Relaxed structures: Pm-3m ScF3(110) on P63/mmc InGaO3(11-20)

3 cells of ScF3(110) on 1 of InGaO3(11-20), with [1-10] along [1-100]; the film is strained by +0.9% and −0.6% in the plane and −0.6% along its normal. The learned potential PET-MAD placed the film on the substrate, for up to three pairs of terminations. DFT then relaxed up to 6 Å on each side of the interface, with the rest of the substrate held and the rest of the film rigid, and the same atoms of each slab alone.

The interface (63 F, 22 Ga, 22 In, 66 O and 21 Sc atoms), relaxed in r2SCAN+rVV10:
194
Lattice="5.753 0 0 0 12.0271 0 0 0 51.2" pbc="T T F"
O 3.847 4.84 6.814
O 1.907 10.853 6.818
O 4.141 1.071 6.863
O 0.245 3.335 6.921
O 1.613 7.084 6.862
O 5.511 9.346 6.92
In 0.028 5.654 7.019
In 5.726 11.667 7.019
Ga 4.187 2.96 7.095
Ga 1.568 8.974 7.095
In 2.872 0.064 8.438
In 2.881 6.08 8.437
O 0.965 1.006 8.459
O 4.788 7.021 8.458
Ga 4.669 8.995 8.549
O 2.98 2.9 8.563
Ga 1.085 2.981 8.55
O 2.774 8.911 8.563
O 1.109 4.961 8.723
O 4.646 10.973 8.723
In 5.741 0.053 10.23
O 3.823 1.057 10.233
O 0.05 2.939 10.184
Ga 3.882 3.018 10.245
O 3.876 4.973 10.179
In 0.012 6.068 10.229
O 1.93 7.071 10.233
Ga 1.872 9.032 10.245
O 5.703 8.95 10.184
O 1.877 10.986 10.179
In 2.877 0 11.866
O 0.959 1.052 11.866
Ga 0.959 3.007 11.866
O 2.877 3.007 11.866
O 0.959 4.962 11.866
In 2.877 6.014 11.866
O 4.794 7.065 11.866
O 2.877 9.02 11.866
Ga 4.794 9.02 11.866
O 4.794 10.976 11.866
In 0 0 13.527
O 3.835 1.052 13.527
O 0 3.007 13.527
Ga 3.835 3.007 13.527
O 3.835 4.962 13.527
In 0 6.014 13.527
O 1.918 7.065 13.527
O 0 9.02 13.527
Ga 1.918 9.02 13.527
O 1.918 10.976 13.527
In 2.877 0 15.188
O 0.959 1.052 15.188
Ga 0.959 3.007 15.188
O 2.877 3.007 15.188
O 0.959 4.962 15.188
In 2.877 6.014 15.188
O 4.794 7.065 15.188
O 2.877 9.02 15.188
Ga 4.794 9.02 15.188
O 4.794 10.976 15.188
In 0 0 16.849
O 3.835 1.052 16.849
O 0 3.007 16.849
Ga 3.835 3.007 16.849
O 3.835 4.962 16.849
In 0 6.014 16.849
O 1.918 7.065 16.849
O 0 9.02 16.849
Ga 1.918 9.02 16.849
O 1.918 10.976 16.849
In 2.877 0 18.509
O 0.959 1.052 18.509
Ga 0.959 3.007 18.509
O 2.877 3.007 18.509
O 0.959 4.962 18.509
In 2.877 6.014 18.509
O 4.794 7.065 18.509
O 2.877 9.02 18.509
Ga 4.794 9.02 18.509
O 4.794 10.976 18.509
O 3.861 1.079 20.089
Ga 3.885 3.014 20.132
O 3.87 4.96 20.14
O 5.742 8.981 20.149
In 5.75 0.029 20.154
O 0.071 3.007 20.242
In 0.017 6.015 20.169
O 1.934 7.048 20.195
Ga 1.888 9.033 20.153
O 1.903 10.988 20.2
O 4.607 10.956 21.627
In 2.874 0.166 21.846
O 2.952 2.925 21.778
O 4.756 7.088 21.823
Ga 4.694 9.024 21.766
O 0.94 0.984 21.903
Ga 1.096 2.982 21.899
O 1.017 4.993 21.88
In 2.906 5.953 21.858
O 2.774 8.961 21.854
O 4.169 1.098 23.25
O 4.097 4.798 23.208
Ga 4.288 2.94 23.295
O 5.645 9.311 23.325
Ga 1.687 9.058 23.357
In 5.616 11.634 23.394
In 5.683 6.052 23.464
O 0.473 3.043 23.717
O 1.717 7.143 23.704
O 1.887 10.977 23.708
F 4.277 6.892 24.907
F 3.485 2.985 24.961
F 4.335 11.181 25.073
F 1.629 5.08 25.387
F 2.332 9.031 25.366
F 1.697 0.999 25.529
Sc 1.595 3.019 25.46
Sc 2.389 6.948 25.669
Sc 2.417 11.154 25.694
F 0.111 3.069 26.707
F 0.729 7.109 26.907
F 0.733 10.943 26.918
F 3.056 3.083 27.343
F 3.441 7.04 27.325
F 3.399 10.946 27.389
F 5.035 1.022 28.336
Sc 4.795 3.032 28.4
F 5.063 5.034 28.39
Sc 5.085 7.037 28.474
F 5.102 9.033 28.456
Sc 5.086 11.038 28.461
F 0.71 3.027 29.892
F 3.586 3.027 29.892
F 0.71 7.036 29.892
F 3.586 7.036 29.892
F 0.71 11.045 29.892
F 3.586 11.045 29.892
F 2.148 1.022 31.31
Sc 2.148 3.027 31.31
F 2.148 5.032 31.31
Sc 2.148 7.036 31.31
F 2.148 9.041 31.31
Sc 2.148 11.045 31.31
F 0.71 3.027 32.727
F 3.586 3.027 32.727
F 0.71 7.036 32.727
F 3.586 7.036 32.727
F 0.71 11.045 32.727
F 3.586 11.045 32.727
F 5.025 1.022 34.145
Sc 5.025 3.027 34.145
F 5.025 5.032 34.145
Sc 5.025 7.036 34.145
F 5.025 9.041 34.145
Sc 5.025 11.045 34.145
F 0.71 3.027 35.562
F 3.586 3.027 35.562
F 0.71 7.036 35.562
F 3.586 7.036 35.562
F 0.71 11.045 35.562
F 3.586 11.045 35.562
F 2.148 1.022 36.979
Sc 2.148 3.027 36.979
F 2.148 5.032 36.979
Sc 2.148 7.036 36.979
F 2.148 9.041 36.979
Sc 2.148 11.045 36.979
F 0.71 3.027 38.397
F 3.586 3.027 38.397
F 0.71 7.036 38.397
F 3.586 7.036 38.397
F 0.71 11.045 38.397
F 3.586 11.045 38.397
F 5.013 1.022 39.756
Sc 5.026 3.026 39.799
F 5.013 5.03 39.756
Sc 5.026 7.035 39.799
F 5.013 9.04 39.756
Sc 5.026 11.044 39.799
F 0.605 3.031 41.287
F 3.719 3.032 41.312
F 0.605 7.04 41.287
F 3.719 7.041 41.312
F 0.605 11.049 41.287
F 3.719 11.05 41.312
F 2.137 1.028 42.373
F 2.137 5.037 42.373
F 2.137 9.046 42.373
Sc 2.155 3.033 42.538
Sc 2.155 7.042 42.538
Sc 2.155 11.051 42.538
F 2.164 3.042 44.364
F 2.164 7.051 44.364
F 2.164 11.06 44.364

The strained slab of Pm-3m ScF3(110) alone (63 F and 21 Sc atoms), relaxed in r2SCAN+rVV10:
84
Lattice="5.753 0 0 0 12.0271 0 0 0 33.6" pbc="T T F"
F 2.169 3.036 6.572
F 2.154 7.046 6.573
F 2.154 11.052 6.573
Sc 2.154 3.034 8.389
Sc 2.154 7.043 8.39
Sc 2.154 11.052 8.39
F 2.144 1.03 8.596
F 2.145 5.039 8.597
F 2.156 9.048 8.6
F 0.599 3.033 9.648
F 3.715 3.032 9.637
F 0.601 7.046 9.65
F 3.717 7.037 9.636
F 0.601 11.047 9.65
F 3.717 11.056 9.636
Sc 5.029 3.03 11.145
Sc 5.029 7.039 11.145
Sc 5.029 11.048 11.145
F 5.026 1.026 11.192
F 5.026 5.035 11.192
F 5.021 9.044 11.191
F 0.713 3.029 12.549
F 3.59 3.029 12.549
F 0.713 7.038 12.549
F 3.59 7.038 12.549
F 0.713 11.047 12.549
F 3.59 11.047 12.549
F 2.152 1.025 13.966
Sc 2.152 3.029 13.966
F 2.152 5.034 13.966
Sc 2.152 7.038 13.966
F 2.152 9.043 13.966
Sc 2.152 11.047 13.966
F 0.713 3.029 15.384
F 3.59 3.029 15.384
F 0.713 7.038 15.384
F 3.59 7.038 15.384
F 0.713 11.047 15.384
F 3.59 11.047 15.384
F 5.028 1.025 16.801
Sc 5.028 3.029 16.801
F 5.028 5.034 16.801
Sc 5.028 7.038 16.801
F 5.028 9.043 16.801
Sc 5.028 11.047 16.801
F 0.713 3.029 18.219
F 3.59 3.029 18.219
F 0.713 7.038 18.219
F 3.59 7.038 18.219
F 0.713 11.047 18.219
F 3.59 11.047 18.219
F 2.152 1.025 19.636
Sc 2.152 3.029 19.636
F 2.152 5.034 19.636
Sc 2.152 7.038 19.636
F 2.152 9.043 19.636
Sc 2.152 11.047 19.636
F 0.713 3.029 21.054
F 3.59 3.029 21.054
F 0.713 7.038 21.054
F 3.59 7.038 21.054
F 0.713 11.047 21.054
F 3.59 11.047 21.054
F 5.017 1.024 22.413
F 5.017 5.033 22.413
F 5.017 9.042 22.413
Sc 5.029 3.028 22.456
Sc 5.029 7.037 22.456
Sc 5.029 11.046 22.456
F 0.608 3.034 23.944
F 0.608 7.043 23.944
F 0.608 11.052 23.944
F 3.722 3.034 23.969
F 3.722 7.043 23.969
F 3.722 11.052 23.969
F 2.14 1.031 25.03
F 2.14 5.04 25.03
F 2.14 9.049 25.03
Sc 2.158 3.035 25.195
Sc 2.158 7.045 25.195
Sc 2.158 11.054 25.195
F 2.168 3.044 27.021
F 2.168 7.053 27.021
F 2.168 11.062 27.021
